Relaxed point defects in NaScCu2Si2Se6 (C2)

Each is one defect in a periodic cell, named by the atoms that it adds and removes. Nearby atoms may have rearranged, and its site needn't be the most stable one. Unless it was free, the lattice is the bulk crystal's, which may come from another functional.

One Si vacancy (Cu8Na4Sc4Se24Si7, charge +2, atomic moments summing to 1.5 μB), loosely relaxed in r2SCAN+rVV10:
47
Lattice="5.5528 -5.6627 -7.7193 5.5528 5.6627 -7.7193 7.5557 -5.6627 7.5583" pbc="T T T"
Se 11.19 -3.775 -9.757
Se 7.494 -1.704 -9.788
Se 10.982 -0.177 -9.661
Se 7.901 1.959 -9.651
Cu 8.894 -3.531 -9.32
Cu 15.228 -3.699 -9.146
Si 8.795 -0.022 -8.993
Sc 12.169 -1.959 -7.928
Cu 8.687 -4.216 -6.885
Si 12.1 -5.739 -6.684
Si 8.834 -0.183 -6.69
Cu 15.358 -3.767 -6.571
Se 6.542 3.412 -6.644
Se 16.726 -5.695 -6.379
Se 6.442 -3.787 -6.298
Se 9.938 -2.144 -6.27
Se 13.07 -3.774 -6.05
Cu 5.388 1.436 -6.129
Se 9.904 1.697 -5.916
Se 10.002 -5.952 -5.823
Se 6.773 -0.378 -5.712
Na 7.735 2.105 -4.058
Na 4.556 -3.908 -4.028
Na 11.122 -3.266 -3.866
Se 8.665 -7.314 -2.007
Se 5.297 -1.832 -1.952
Se 8.726 -0.128 -1.999
Se 12.091 -5.416 -1.903
Se 8.855 -3.62 -1.948
Se 12.028 -9.334 -1.766
Se 12.077 -1.479 -1.625
Cu 6.537 -3.794 -1.435
Si 6.562 -0.063 -1.275
Si 9.881 -5.52 -1.244
Cu 13.258 -3.443 -1.015
Se 2.132 0.133 -1
Si 12.864 -10.93 -0.275
Sc 13.105 -7.408 -0.241
Sc 9.823 -1.841 -0.103
Sc 3.445 -2.076 0.024
Si 9.802 -5.664 1.046
Cu 6.64 -3.774 1.18
Se 11.063 -7.471 1.627
Se 7.618 -5.881 1.689
Se 7.836 -1.814 1.739
Se 10.693 -3.741 1.884
Na 8.456 -4.063 3.884

One Si vacancy (Cu8Na4Sc4Se24Si7, charge -2), relaxed in r2SCAN+rVV10:
47
Lattice="5.5528 -5.6627 -7.7193 5.5528 5.6627 -7.7193 7.5557 -5.6627 7.5583" pbc="T T T"
Se 11.125 -3.741 -9.607
Se 7.586 -1.764 -9.594
Se 10.984 -0.16 -9.598
Se 7.878 1.961 -9.648
Cu 15.36 -3.828 -9.169
Cu 8.814 -3.733 -9.037
Si 8.801 0.027 -8.918
Sc 12.109 -1.917 -7.806
Sc 5.556 -1.901 -7.708
Si 12.108 -5.718 -6.651
Cu 15.393 -3.764 -6.564
Si 8.798 -0.008 -6.622
Se 16.667 -5.73 -6.428
Cu 8.843 -3.866 -6.437
Cu 5.549 1.826 -6.413
Se 6.616 3.92 -6.278
Se 6.503 -3.89 -6.243
Se 10.042 -1.842 -6.053
Se 13.085 -3.752 -6.006
Se 9.819 1.901 -5.921
Se 9.999 -5.858 -5.817
Se 6.682 -0.178 -5.803
Na 4.579 -3.96 -4.074
Na 7.569 2.214 -4.052
Na 11.094 -3.455 -3.844
Se 8.665 -0.17 -2.051
Se 11.99 -5.808 -2.034
Se 8.844 -3.744 -1.973
Se 8.614 -7.475 -1.861
Se 5.271 -1.807 -1.894
Se 12.028 -1.697 -1.651
Se 12.151 -9.53 -1.629
Cu 13.107 -3.779 -1.466
Cu 6.524 -3.758 -1.414
Se 2.002 -0.049 -1.45
Si 9.858 -5.654 -1.259
Si 6.547 -0.045 -1.237
Si 13.101 -11.273 -0.168
Sc 9.878 -1.868 -0.174
Sc 3.235 -1.868 0
Si 9.848 -5.646 1.037
Cu 6.587 -3.773 1.248
Se 11.06 -7.444 1.702
Se 7.673 -5.839 1.728
Se 7.841 -1.819 1.713
Se 10.779 -3.713 1.759
Na 8.522 -3.965 3.917

One Si vacancy (Cu8Na4Sc4Se24Si7, charge -4), relaxed in r2SCAN+rVV10:
47
Lattice="5.5528 -5.6627 -7.7193 5.5528 5.6627 -7.7193 7.5557 -5.6627 7.5583" pbc="T T T"
Se 11.191 -3.754 -9.649
Se 7.582 -1.763 -9.61
Se 10.944 -0.181 -9.609
Se 7.839 1.97 -9.642
Cu 15.333 -3.831 -9.161
Cu 8.903 -3.678 -9.072
Si 8.763 0.035 -8.919
Sc 12.103 -1.917 -7.813
Si 5.559 -5.527 -7.717
Sc 5.558 -1.903 -7.691
Si 12.093 -5.76 -6.663
Si 8.79 -0.014 -6.619
Cu 8.868 -3.87 -6.46
Cu 15.316 -3.749 -6.534
Se 16.542 -5.719 -6.357
Cu 5.58 1.85 -6.396
Se 6.551 -3.754 -6.176
Se 6.669 3.894 -6.188
Se 10.045 -1.847 -6.063
Se 13.023 -3.777 -5.997
Se 9.858 1.877 -5.963
Se 9.994 -5.877 -5.809
Se 6.682 -0.152 -5.792
Na 4.585 -4.014 -4.104
Na 7.657 2.201 -4.077
Na 11.016 -3.489 -3.824
Se 8.672 -0.187 -2.069
Se 12.006 -5.756 -1.999
Se 8.611 -7.472 -1.853
Se 8.811 -3.772 -1.921
Se 5.295 -1.86 -1.888
Se 11.967 -1.669 -1.795
Se 12.104 -9.392 -1.66
Cu 13.052 -3.699 -1.46
Se 2.167 -0.016 -1.502
Cu 6.518 -3.819 -1.416
Si 6.553 -0.08 -1.254
Si 9.868 -5.661 -1.245
Sc 9.96 -1.837 -0.196
Sc 3.173 -1.842 0.004
Si 9.87 -5.655 1.052
Cu 6.597 -3.85 1.235
Se 11.052 -7.46 1.724
Se 7.816 -1.876 1.666
Se 7.698 -5.878 1.753
Se 10.8 -3.718 1.758
Na 8.5 -4.027 3.961

One Si vacancy (Cu8Na4Sc4Se24Si7, charge +3, atomic moments summing to 2.3 μB), relaxed in r2SCAN+rVV10:
47
Lattice="5.5528 -5.6627 -7.7193 5.5528 5.6627 -7.7193 7.5557 -5.6627 7.5583" pbc="T T T"
Se 7.538 -1.718 -9.854
Se 11.159 -3.788 -9.756
Se 11.014 -0.184 -9.687
Se 7.904 1.943 -9.669
Cu 8.869 -3.573 -9.302
Cu 15.278 -3.799 -9.119
Si 8.827 -0.038 -9.023
Sc 12.171 -1.975 -7.954
Cu 8.676 -4.184 -6.839
Si 12.089 -5.746 -6.677
Si 8.872 -0.198 -6.718
Cu 15.295 -3.618 -6.564
Se 6.546 3.346 -6.491
Se 16.631 -5.573 -6.425
Se 6.438 -3.701 -6.344
Se 9.94 -2.17 -6.249
Cu 5.345 1.354 -6.099
Se 13.031 -3.766 -6.035
Se 9.982 -5.954 -5.852
Se 9.963 1.643 -5.886
Se 6.809 -0.404 -5.741
Na 4.557 -3.867 -4.019
Na 7.752 2.075 -4.038
Na 11.163 -3.136 -3.811
Se 8.721 -7.384 -1.985
Se 12.092 -5.387 -1.965
Se 8.823 -3.644 -1.972
Se 8.667 -0.16 -2.043
Se 5.233 -1.829 -1.913
Se 12.063 -9.297 -1.823
Se 12.085 -1.489 -1.548
Cu 6.511 -3.778 -1.433
Si 9.9 -5.528 -1.278
Si 6.521 -0.071 -1.272
Cu 13.31 -3.444 -0.956
Se 2.115 0.127 -0.814
Sc 13.144 -7.321 -0.362
Si 12.799 -10.872 -0.301
Sc 9.766 -1.833 -0.131
Sc 3.414 -2.197 0.079
Si 9.815 -5.639 1.01
Cu 6.693 -3.771 1.154
Se 11.136 -7.423 1.587
Se 7.64 -5.894 1.644
Se 7.83 -1.798 1.775
Se 10.67 -3.701 1.856
Na 8.487 -4.175 3.882

One Si vacancy (Cu8Na4Sc4Se24Si7, charge +1, atomic moments summing to 2.3 μB), relaxed in r2SCAN+rVV10:
47
Lattice="5.5528 -5.6627 -7.7193 5.5528 5.6627 -7.7193 7.5557 -5.6627 7.5583" pbc="T T T"
Se 11.196 -3.747 -9.738
Se 7.51 -1.696 -9.742
Se 7.908 1.959 -9.677
Se 11.001 -0.158 -9.615
Cu 8.902 -3.53 -9.305
Cu 15.285 -3.791 -9.15
Si 8.809 -0.002 -8.962
Sc 12.163 -1.947 -7.881
Sc 5.57 -1.762 -7.729
Cu 8.682 -4.216 -6.881
Si 12.105 -5.753 -6.709
Si 8.834 -0.154 -6.662
Cu 15.356 -3.694 -6.583
Se 6.522 3.488 -6.598
Se 16.655 -5.679 -6.463
Se 6.432 -3.849 -6.261
Se 9.93 -2.13 -6.258
Cu 5.392 1.457 -6.169
Se 13.071 -3.791 -6.045
Se 9.89 1.733 -5.907
Se 10.015 -5.951 -5.836
Se 6.778 -0.356 -5.68
Na 7.688 2.203 -4.092
Na 4.535 -3.955 -4.037
Na 11.135 -3.332 -3.865
Se 8.688 -0.158 -2.063
Se 8.848 -3.689 -1.993
Se 5.259 -1.805 -1.972
Se 8.694 -7.381 -1.94
Se 12.102 -5.456 -1.849
Se 12.081 -9.326 -1.737
Se 12.062 -1.494 -1.688
Cu 6.523 -3.738 -1.44
Si 6.543 -0.06 -1.298
Si 9.891 -5.553 -1.224
Se 2.14 0.128 -1.059
Cu 13.282 -3.42 -1.023
Si 12.893 -10.982 -0.287
Sc 9.812 -1.857 -0.192
Sc 3.393 -2.059 0.012
Si 9.799 -5.655 1.064
Cu 6.632 -3.806 1.184
Se 11.081 -7.434 1.682
Se 7.63 -5.895 1.734
Se 7.838 -1.835 1.68
Se 10.692 -3.713 1.847
Na 8.479 -4.031 3.888

One Si vacancy (Cu8Na4Sc4Se24Si7, charge -1, atomic moments summing to 0.8 μB), relaxed in r2SCAN+rVV10:
47
Lattice="5.5528 -5.6627 -7.7193 5.5528 5.6627 -7.7193 7.5557 -5.6627 7.5583" pbc="T T T"
Se 7.914 1.959 -9.659
Se 11.116 -3.747 -9.606
Se 7.566 -1.757 -9.606
Se 10.994 -0.167 -9.604
Cu 15.376 -3.832 -9.146
Cu 8.796 -3.716 -9.047
Si 8.815 0.012 -8.925
Sc 12.11 -1.918 -7.806
Sc 5.55 -1.91 -7.71
Si 12.11 -5.713 -6.651
Cu 15.413 -3.753 -6.557
Si 8.805 -0.002 -6.631
Cu 8.83 -3.885 -6.465
Se 16.672 -5.738 -6.435
Cu 5.485 1.843 -6.423
Se 6.615 3.897 -6.306
Se 6.504 -3.906 -6.224
Se 10.02 -1.857 -6.063
Se 13.093 -3.755 -6.005
Se 9.818 1.902 -5.909
Se 9.996 -5.853 -5.819
Se 6.672 -0.149 -5.832
Na 4.57 -3.973 -4.064
Na 7.56 2.235 -4.046
Na 11.104 -3.43 -3.845
Se 11.998 -5.779 -2.016
Se 8.845 -3.735 -1.982
Se 8.671 -0.157 -2.05
Se 8.634 -7.481 -1.857
Se 5.284 -1.803 -1.91
Se 12.151 -9.551 -1.651
Se 12.04 -1.725 -1.613
Cu 6.525 -3.76 -1.416
Cu 13.171 -3.77 -1.434
Se 2.004 -0.056 -1.438
Si 9.852 -5.639 -1.253
Si 6.548 -0.041 -1.238
Si 13.104 -11.273 -0.166
Sc 9.826 -1.862 -0.16
Sc 3.289 -1.872 -0.012
Si 9.831 -5.655 1.041
Cu 6.582 -3.775 1.246
Se 11.072 -7.436 1.707
Se 7.659 -5.845 1.733
Se 7.828 -1.815 1.726
Se 10.742 -3.712 1.773
Na 8.527 -3.98 3.902

One Si vacancy (Cu8Na4Sc4Se24Si7, charge -3, atomic moments summing to 0.7 μB), relaxed in r2SCAN+rVV10:
47
Lattice="5.5528 -5.6627 -7.7193 5.5528 5.6627 -7.7193 7.5557 -5.6627 7.5583" pbc="T T T"
Se 11.161 -3.75 -9.639
Se 7.581 -1.761 -9.601
Se 10.961 -0.171 -9.606
Se 7.856 1.967 -9.647
Cu 15.35 -3.841 -9.159
Cu 8.866 -3.698 -9.058
Si 8.779 0.032 -8.918
Sc 12.105 -1.918 -7.812
Sc 5.559 -1.899 -7.689
Si 12.105 -5.743 -6.661
Si 8.793 -0.014 -6.62
Cu 8.854 -3.889 -6.458
Cu 15.355 -3.753 -6.542
Se 16.618 -5.717 -6.4
Cu 5.561 1.836 -6.402
Se 6.522 -3.834 -6.207
Se 6.627 3.913 -6.243
Se 10.034 -1.856 -6.068
Se 13.054 -3.768 -6
Se 9.844 1.883 -5.946
Se 10.002 -5.874 -5.813
Se 6.683 -0.164 -5.79
Na 4.579 -3.991 -4.081
Na 7.62 2.22 -4.075
Na 11.049 -3.458 -3.829
Se 8.669 -0.182 -2.06
Se 12.001 -5.776 -2.007
Se 8.621 -7.481 -1.856
Se 8.825 -3.763 -1.944
Se 5.279 -1.836 -1.893
Se 12.012 -1.663 -1.73
Se 12.135 -9.461 -1.635
Cu 13.073 -3.728 -1.46
Se 2.071 -0.015 -1.457
Cu 6.518 -3.791 -1.417
Si 6.548 -0.066 -1.25
Si 9.862 -5.66 -1.249
Si 13.104 -11.215 -0.161
Sc 9.936 -1.85 -0.193
Sc 3.194 -1.854 0.003
Si 9.856 -5.652 1.047
Cu 6.596 -3.816 1.239
Se 11.056 -7.449 1.719
Se 7.684 -5.863 1.745
Se 7.834 -1.851 1.679
Se 10.789 -3.714 1.757
Na 8.508 -4.003 3.935

One Se vacancy (Cu8Na4Sc4Se23Si8, charge -2), relaxed in r2SCAN+rVV10:
47
Lattice="5.5528 -5.6627 -7.7193 5.5528 5.6627 -7.7193 7.5557 -5.6627 7.5583" pbc="T T T"
Se 7.78 2.047 -9.668
Se 7.536 -1.681 -9.567
Se 11.04 -3.658 -9.537
Se 10.945 -0.045 -9.462
Cu 15.258 -3.828 -9.155
Cu 8.678 -3.706 -9.032
Si 8.729 0.122 -8.879
Sc 12.044 -1.895 -7.677
Sc 5.662 -1.958 -7.505
Si 5.708 4.254 -6.891
Si 12.169 -5.776 -6.774
Cu 15.608 -4.119 -6.572
Si 8.703 0.149 -6.589
Cu 5.297 1.971 -6.567
Cu 9.12 -3.601 -6.487
Se 6.807 -3.778 -6.232
Se 13.229 -3.882 -6.058
Se 9.99 -5.776 -6.026
Se 9.685 2.128 -6.037
Se 16.865 -6.097 -5.947
Se 10.062 -1.561 -5.877
Se 6.578 0.073 -5.769
Na 4.942 -3.867 -4.077
Na 11.022 -3.973 -3.942
Na 7.603 2.173 -3.941
Se 11.711 -1.56 -2.541
Se 8.65 -0.153 -2.121
Se 2.075 -0.039 -2.106
Se 5.191 -1.735 -1.923
Se 8.584 -7.416 -1.772
Se 8.868 -3.712 -1.809
Se 12.032 -5.571 -1.664
Se 12.065 -9.437 -1.639
Cu 6.521 -3.626 -1.326
Cu 12.997 -3.231 -1.333
Si 13.085 -0.184 -1.316
Si 6.53 0.013 -1.327
Si 9.836 -5.622 -1.069
Sc 2.998 -1.686 -0.155
Sc 10.38 -2.016 -0.139
Si 9.807 -5.777 1.215
Cu 6.479 -3.898 1.234
Se 7.855 -1.955 1.429
Se 11.042 -7.644 1.729
Se 7.624 -5.914 1.89
Se 10.709 -3.884 2.048
Na 8.342 -3.551 3.795

One Se vacancy (Cu8Na4Sc4Se23Si8, charge -1, atomic moments summing to 0.6 μB), relaxed in r2SCAN+rVV10:
47
Lattice="5.5528 -5.6627 -7.7193 5.5528 5.6627 -7.7193 7.5557 -5.6627 7.5583" pbc="T T T"
Si 11.071 -0.831 -14.211
Se 11.189 -3.645 -9.641
Se 7.817 1.915 -9.648
Se 10.989 -0.083 -9.454
Se 7.618 -1.845 -9.384
Cu 15.404 -3.814 -9.152
Cu 8.885 -3.832 -9.077
Si 8.79 0.019 -8.824
Sc 12.055 -1.885 -7.65
Sc 5.638 -2.052 -7.426
Si 12.11 -5.749 -6.833
Cu 15.385 -3.827 -6.518
Cu 8.772 -3.593 -6.473
Si 8.714 0.132 -6.547
Cu 5.493 2.468 -6.482
Se 9.896 -5.756 -6.221
Se 16.442 -5.9 -5.994
Se 13.048 -3.844 -5.988
Se 9.74 2.095 -6.021
Se 6.545 -4.011 -5.935
Se 9.971 -1.667 -5.854
Se 6.536 0.247 -5.902
Na 7.54 2.534 -4.117
Na 10.893 -3.99 -3.975
Na 4.484 -3.977 -3.948
Se 11.895 -1.751 -2.265
Se 5.446 -1.705 -2.227
Se 8.82 -0.156 -2.095
Se 8.882 -3.778 -1.871
Se 2.156 -0.158 -1.902
Se 12.02 -5.848 -1.805
Se 12.205 -9.455 -1.709
Se 8.607 -7.487 -1.719
Cu 12.997 -3.691 -1.481
Cu 6.517 -3.647 -1.378
Si 6.686 0.058 -1.392
Si 13.136 -0.161 -1.151
Si 9.864 -5.681 -1.111
Sc 3.547 -1.894 -0.431
Sc 10.132 -1.945 -0.165
Si 9.833 -5.705 1.176
Cu 6.482 -3.958 1.182
Se 7.74 -1.956 1.399
Se 11.04 -7.539 1.802
Se 7.663 -5.898 1.917
Se 10.787 -3.768 1.862
Na 8.514 -3.527 3.754

One Se vacancy (Cu8Na4Sc4Se23Si8, charge -3, atomic moments summing to 0.6 μB), loosely relaxed in r2SCAN+rVV10:
47
Lattice="5.5528 -5.6627 -7.7193 5.5528 5.6627 -7.7193 7.5557 -5.6627 7.5583" pbc="T T T"
Se 7.779 1.999 -9.719
Se 11.044 -3.667 -9.55
Se 7.539 -1.685 -9.565
Se 10.964 -0.049 -9.448
Cu 15.267 -3.818 -9.173
Cu 8.687 -3.689 -9.031
Si 8.736 0.118 -8.887
Sc 12.032 -1.9 -7.691
Sc 5.647 -1.961 -7.526
Si 5.794 4.209 -6.884
Si 12.137 -5.782 -6.789
Cu 15.56 -4.122 -6.567
Si 8.708 0.145 -6.59
Cu 9.107 -3.593 -6.473
Cu 5.32 1.964 -6.52
Se 6.793 -3.761 -6.223
Se 13.19 -3.874 -6.085
Se 9.976 -5.768 -6.015
Se 9.7 2.112 -6.026
Se 16.811 -6.064 -5.939
Se 10.066 -1.562 -5.872
Se 6.58 0.049 -5.774
Na 4.912 -3.903 -4.081
Na 7.563 2.217 -3.98
Na 11.05 -3.95 -3.943
Se 11.731 -1.551 -2.514
Se 8.64 -0.136 -2.133
Se 2.094 -0.018 -2.094
Se 5.187 -1.752 -1.96
Se 8.591 -7.407 -1.789
Se 8.883 -3.692 -1.794
Se 12.037 -5.546 -1.657
Se 12.072 -9.428 -1.642
Cu 6.531 -3.611 -1.341
Cu 13.05 -3.185 -1.286
Si 13.133 -0.193 -1.265
Si 6.515 -0.013 -1.349
Si 9.84 -5.615 -1.075
Sc 10.433 -2.007 -0.106
Sc 2.895 -1.755 -0.122
Si 9.801 -5.78 1.208
Cu 6.49 -3.893 1.228
Se 7.847 -1.946 1.428
Se 11.027 -7.648 1.716
Se 7.622 -5.917 1.882
Se 10.709 -3.893 2.048
Na 8.351 -3.563 3.8

One interstitial Sc atom (Cu8Na4Sc5Se24Si8, charge +3), loosely relaxed in r2SCAN+rVV10:
49
Lattice="5.5528 -5.6627 -7.7193 5.5528 5.6627 -7.7193 7.5557 -5.6627 7.5583" pbc="T T T"
Si 10.906 -0.148 -14.414
Se 11.143 -3.569 -9.46
Se 11.026 -0.092 -9.535
Se 7.794 1.896 -9.481
Cu 8.855 -3.849 -9.268
Se 7.615 -1.789 -9.312
Cu 15.374 -3.713 -9.189
Si 8.924 0.075 -8.744
Sc 12.295 -1.771 -7.668
Cu 8.001 -5.19 -7.199
Sc 8.396 -2.538 -6.875
Si 12.105 -5.597 -6.683
Cu 15.403 -3.742 -6.552
Cu 5.696 1.681 -6.518
Si 8.991 0.199 -6.418
Se 6.786 3.837 -6.103
Se 16.394 -5.841 -5.985
Se 6.349 -3.813 -5.973
Se 9.933 -5.752 -5.914
Se 13.107 -3.7 -5.919
Se 6.837 -0.339 -5.787
Se 9.894 2.135 -5.762
Se 10.364 -1.492 -5.66
Na 10.885 -3.803 -3.979
Na 7.554 2.119 -3.885
Na 4.286 -3.806 -3.824
Se 12.105 -9.361 -2.12
Se 11.939 -5.776 -2.094
Se 11.793 -1.795 -2.083
Se 8.785 -3.682 -1.952
Se 5.312 -1.678 -1.987
Se 8.688 -0.059 -2.022
Se 8.599 -7.4 -1.882
Se 2.112 -0.186 -1.838
Cu 13.007 -3.744 -1.509
Cu 6.467 -3.648 -1.367
Si 9.808 -5.593 -1.256
Si 6.56 0.079 -1.236
Sc 12.771 -7.515 -0.276
Sc 9.77 -1.851 -0.204
Sc 3.462 -2.016 -0.089
Si 9.902 -5.582 1.033
Cu 6.609 -3.778 1.264
Se 10.964 -3.671 1.618
Se 7.767 -1.76 1.642
Se 11.065 -7.435 1.717
Se 7.808 -5.731 1.897
Na 8.786 -3.524 3.651
Si 7.426 -5.668 6.304

One interstitial Sc atom (Cu8Na4Sc5Se24Si8, charge +2, atomic moments summing to 0.7 μB), relaxed in r2SCAN+rVV10:
49
Lattice="5.5528 -5.6627 -7.7193 5.5528 5.6627 -7.7193 7.5557 -5.6627 7.5583" pbc="T T T"
Si 10.945 -0.159 -14.403
Se 11.137 -3.577 -9.49
Se 11.02 -0.091 -9.545
Se 7.806 1.912 -9.511
Se 7.604 -1.74 -9.387
Cu 8.833 -3.802 -9.309
Cu 15.376 -3.747 -9.19
Si 8.913 0.089 -8.751
Sc 12.26 -1.776 -7.668
Cu 8.082 -5.085 -7.282
Sc 8.384 -2.494 -6.918
Si 12.086 -5.609 -6.695
Cu 15.41 -3.743 -6.553
Cu 5.65 1.65 -6.493
Si 8.991 0.179 -6.418
Se 6.754 3.766 -6.113
Se 16.406 -5.842 -6.01
Se 6.35 -3.844 -5.96
Se 9.922 -5.767 -5.924
Se 13.102 -3.717 -5.941
Se 6.828 -0.32 -5.767
Se 9.878 2.127 -5.764
Se 10.389 -1.48 -5.651
Na 10.908 -3.835 -3.972
Na 7.576 2.124 -3.881
Na 4.299 -3.808 -3.847
Se 12.119 -9.348 -2.066
Se 11.791 -1.778 -2.092
Se 11.966 -5.772 -2.011
Se 8.802 -3.697 -1.952
Se 5.301 -1.693 -1.968
Se 8.677 -0.081 -2.033
Se 2.117 -0.189 -1.854
Se 8.611 -7.416 -1.85
Cu 13.013 -3.715 -1.497
Cu 6.482 -3.657 -1.377
Si 9.824 -5.605 -1.236
Si 6.549 0.074 -1.249
Sc 12.878 -7.54 -0.162
Sc 9.782 -1.853 -0.208
Sc 3.415 -2.006 -0.072
Si 9.886 -5.585 1.05
Cu 6.591 -3.764 1.259
Se 10.922 -3.663 1.641
Se 7.768 -1.758 1.626
Se 11.042 -7.423 1.751
Se 7.781 -5.721 1.878
Na 8.745 -3.531 3.658
Si 7.441 -5.666 6.316

One interstitial Cu atom (Cu9Na4Sc4Se24Si8, charge +1), relaxed in r2SCAN+rVV10:
49
Lattice="5.5528 -5.6627 -7.7193 5.5528 5.6627 -7.7193 7.5557 -5.6627 7.5583" pbc="T T T"
Si 11.054 -0.037 -14.404
Se 11.056 -3.641 -9.59
Se 10.965 -0.102 -9.465
Se 7.808 1.876 -9.543
Se 7.585 -1.829 -9.397
Cu 15.392 -3.669 -9.241
Cu 8.758 -3.855 -9.029
Si 8.796 -0.019 -8.761
Sc 12.077 -1.869 -7.681
Sc 5.516 -1.918 -7.626
Si 12.069 -5.718 -6.808
Cu 15.443 -3.779 -6.619
Si 8.738 0.027 -6.474
Cu 8.802 -3.778 -6.379
Cu 5.516 1.788 -6.407
Se 16.463 -5.853 -6.104
Se 13.116 -3.821 -6.092
Se 6.734 3.805 -6.125
Se 9.927 -5.836 -6.02
Se 6.478 -3.803 -5.889
Se 9.747 1.976 -5.899
Se 9.988 -1.792 -5.766
Se 6.606 -0.196 -5.727
Na 11.228 -4.14 -4.027
Na 4.311 -3.87 -3.908
Na 7.571 2.158 -3.939
Cu 9.793 -1.697 -3.369
Se 8.804 -3.703 -2.076
Se 11.867 -1.823 -2.063
Se 5.247 -1.749 -2.06
Se 12.126 -9.338 -2.044
Se 2.115 -0.179 -1.999
Se 8.682 -0.035 -2.026
Se 8.504 -7.418 -1.852
Se 11.949 -5.863 -1.918
Cu 13.045 -3.82 -1.465
Cu 6.478 -3.664 -1.417
Si 6.461 0.027 -1.364
Si 9.778 -5.639 -1.26
Sc 9.805 -1.894 -0.232
Sc 3.271 -1.89 -0.137
Si 9.758 -5.645 1.031
Cu 6.466 -3.925 1.193
Se 7.703 -1.907 1.475
Se 10.766 -3.698 1.631
Se 11.011 -7.445 1.665
Se 7.654 -5.858 1.882
Na 8.717 -3.543 3.688
Si 7.534 -5.629 6.306

One interstitial Cu atom (Cu9Na4Sc4Se24Si8, charge -1), loosely relaxed in r2SCAN+rVV10:
49
Lattice="5.5528 -5.6627 -7.7193 5.5528 5.6627 -7.7193 7.5557 -5.6627 7.5583" pbc="T T T"
Si 11.142 0.067 -14.437
Se 11.14 -3.684 -9.717
Se 10.902 -0.099 -9.653
Se 7.545 -1.74 -9.45
Se 7.825 2.069 -9.499
Cu 15.334 -3.714 -9.18
Cu 9.025 -4.722 -8.957
Si 8.758 0.105 -8.868
Sc 12.057 -1.867 -7.869
Cu 8.105 -2.97 -7.515
Cu 9.365 -4.716 -6.655
Cu 15.359 -3.794 -6.564
Si 8.79 0.021 -6.595
Si 12.035 -5.695 -6.517
Cu 5.541 1.884 -6.424
Se 16.555 -5.793 -6.098
Se 9.93 -1.92 -6.145
Se 13.052 -3.704 -6.002
Se 6.754 3.897 -6.033
Se 6.453 -3.664 -5.885
Se 9.793 1.95 -5.93
Se 6.652 -0.122 -5.793
Se 10.265 -6.231 -5.195
Na 10.931 -3.601 -3.977
Na 4.29 -3.682 -3.883
Na 7.695 1.98 -3.94
Se 1.92 -0.35 -2.437
Se 12.09 -9.288 -2.016
Se 8.795 -3.673 -1.962
Se 11.774 -1.704 -2.003
Se 8.563 -7.393 -1.936
Se 11.967 -5.699 -1.923
Se 5.301 -1.745 -1.864
Se 8.634 -0.088 -1.831
Cu 13.049 -3.642 -1.486
Cu 6.485 -3.751 -1.394
Si 9.791 -5.595 -1.268
Si 6.448 0.074 -1.116
Sc 9.844 -1.867 -0.159
Sc 13.032 -7.477 -0.12
Sc 3.34 -1.604 0.034
Si 9.749 -5.637 1.013
Cu 6.545 -3.751 1.244
Se 10.979 -7.441 1.642
Se 7.868 -1.812 1.609
Se 7.595 -5.81 1.726
Se 10.786 -3.717 1.677
Na 8.717 -3.567 3.73
Si 7.565 -5.603 6.246

One interstitial Cu atom (Cu9Na4Sc4Se24Si8, charge -3), loosely relaxed in r2SCAN+rVV10:
49
Lattice="5.5528 -5.6627 -7.7193 5.5528 5.6627 -7.7193 7.5557 -5.6627 7.5583" pbc="T T T"
Si 10.991 -0.049 -14.175
Na 9.386 1.767 -11.329
Se 7.594 -1.35 -10.094
Se 11.115 -3.687 -9.84
Se 11.205 0.13 -9.641
Cu 15.373 -3.852 -9.194
Cu 8.817 -3.229 -9.083
Se 7.671 1.992 -9.02
Si 9.398 -0.981 -8.677
Sc 6.124 -2.024 -7.81
Sc 11.842 -1.808 -7.806
Cu 8.069 -4.559 -7.237
Si 12.014 -5.611 -6.787
Cu 9.041 -2.496 -6.821
Si 8.912 0.124 -6.715
Cu 15.417 -3.759 -6.583
Cu 5.662 1.863 -6.465
Se 16.344 -5.894 -6.059
Se 13.077 -3.714 -6.118
Se 9.866 2.097 -6.039
Se 9.896 -5.667 -5.939
Se 6.774 -0.169 -5.899
Se 6.71 3.868 -5.772
Se 6.405 -3.855 -5.64
Se 10.371 -1.239 -5.408
Na 11.019 -3.729 -4.06
Na 7.832 1.902 -3.969
Se 12.027 -5.874 -2.082
Se 8.948 -3.8 -2.027
Se 11.803 -1.724 -1.981
Se 8.646 -0.197 -2.022
Se 12.155 -9.363 -1.904
Se 8.571 -7.552 -1.858
Se 5.205 -1.746 -1.929
Se 2.138 0.068 -1.706
Cu 12.904 -3.749 -1.488
Cu 6.708 -3.468 -1.39
Si 6.457 0.048 -1.359
Si 9.887 -5.782 -1.327
Sc 9.767 -1.942 -0.221
Sc 3.151 -1.81 0.007
Si 9.95 -5.747 0.951
Cu 6.627 -3.877 1.165
Se 11.238 -7.534 1.538
Se 7.698 -1.798 1.543
Se 10.879 -3.761 1.565
Se 7.822 -5.848 1.763
Na 8.732 -3.692 3.669
Si 7.501 -5.655 6.521
